Relaxed crystal structures

CoPd (Pm-3m), relaxed in r2SCAN:
{"group": "Pm-3m", "cell": {"a": 3.013}, "sites": [["Pd", "1a", 0, 0, 0], ["Co", "1b", 0.5, 0.5, 0.5]]}

CoRh (P-6m2), relaxed in r2SCAN:
{"group": "P-6m2", "cell": {"a": 2.643, "c": 4.162}, "sites": [["Rh", "1a", 0, 0, 0], ["Co", "1d", "1/3", "2/3", 0.5]]}
